Relaxed structures from a DFT study of rutile TiO2; (001) film clamped to the lattice of RuO2

They can include metastable forms, forms that only their symmetry keeps from distorting, and reference structures, such as a clean host or a free molecule. Many lattices were held, and may come from another functional. Learned potentials proposed many of the starting structures, and made any amorphous part.

A crystal, started in the rutile structure (TiO2), relaxed in PBEsol while clamped as a (001) film:
{"group": "P4_2/mnm", "cell": {"a": 4.466, "c": 2.998}, "sites": [["O", "4f", 0.196, 0.804, 0.5], ["Ti", "2a", 0, 0, 0]]}

A crystal, started in the rutile structure (TiO2), relaxed in r2SCAN+rVV10 while clamped as a (001) film:
{"group": "P4_2/mnm", "cell": {"a": 4.466, "c": 3.006}, "sites": [["O", "4f", 0.1961, 0.8039, 0.5], ["Ti", "2a", 0, 0, 0]]}
